Crystal record: Ag2SiS2Se (Imm2)

This crystal was modelled from Cu2SiS2Se (Imm2; itself a constructed crystal) by replacing Cu by Ag.

How was it computed?
The geometry is from PBEsol (VASP, 520 eV cutoff) under symmetry constraints. Single-point runs followed with the hybrid HSE06 (VASP) and TASK (VASP). Values from the machine-learned potential PET-OMAD-S follow a separate relaxation.

Computing times, on virtual CPUs of a shared AMD EPYC server
Method | k-points | One run
PBEsol (VASP) | 11×11×11 | 4.6 min on 2 CPUs
TASK (VASP) | 11×11×11 | 5.2 min on 8 CPUs
r2SCAN (VASP) | 11×11×11 | 3.6 min on 16 CPUs
B1WC (VASP) | 4×4×4 | 5.3 min on 16 CPUs
HSE06 (VASP) | 10×10×10 | 1.9 h on 16 CPUs
PET-OMAD-S | n/a | under 1 s on 1 CPU
One run is the wall time to compute the 6-atom cell from scratch, at fixed geometry with those k-points, plus any analysis of its bands, orbitals and charges, which differs between methods. HSE06 (VASP) takes its exact exchange from every second k-point along each axis. Semilocal runs correct the energies, forces and stresses of B1WC (VASP) for a coarse k-mesh, and a single run's time leaves them out.

The formation energy's elemental references include the S8 molecule. TASK is a meta-GGA for band gaps, whose exchange depends strongly on the kinetic energy density, with LDA correlation.

Where are the atoms?
The crystal is orthorhombic (Imm2). Its primitive cell in extended XYZ format, in Å:
6
Lattice="-3.8052 0 0 0 0 -5.9481 1.9026 -5.7802 -2.9741" pbc="T T T"
Si 0 0 -0.357
S 0 -1.793 -1.432
S -1.903 -3.988 -4.406
Ag 0 -3.856 -6.003
Ag -1.903 -1.924 -3.029
Se -1.903 0 -4.828

Si has 2 S at 2.09 and 2 Se at 2.41 Å; Ag has 3 S at 2.48 to 2.49 and 1 Se at 2.63 Å.

What is known of its stability?
At 0 K, PET-OMAD-S finds no imaginary vibration in a supercell of 48 atoms.

What does the calculation predict?
Property | Method and value
Band gap (eV) | PBEsol gives 0.30, HSE06 gives 1.37, TASK gives 1.33
Formation energy (eV/atom) | PBEsol gives −0.315, PET-OMAD-S gives −0.318
Volume per atom (Å³) | PBEsol gives 21.80, PET-OMAD-S gives 21.80
Bulk modulus (GPa) | PET-OMAD-S gives 61
Harmonic-mean electron mass (m_e) | PBEsol gives 0.116
Harmonic-mean hole mass (m_e) | PBEsol gives 1.17

In PBEsol the gap is indirect; the valence edge is mainly S p and Ag d.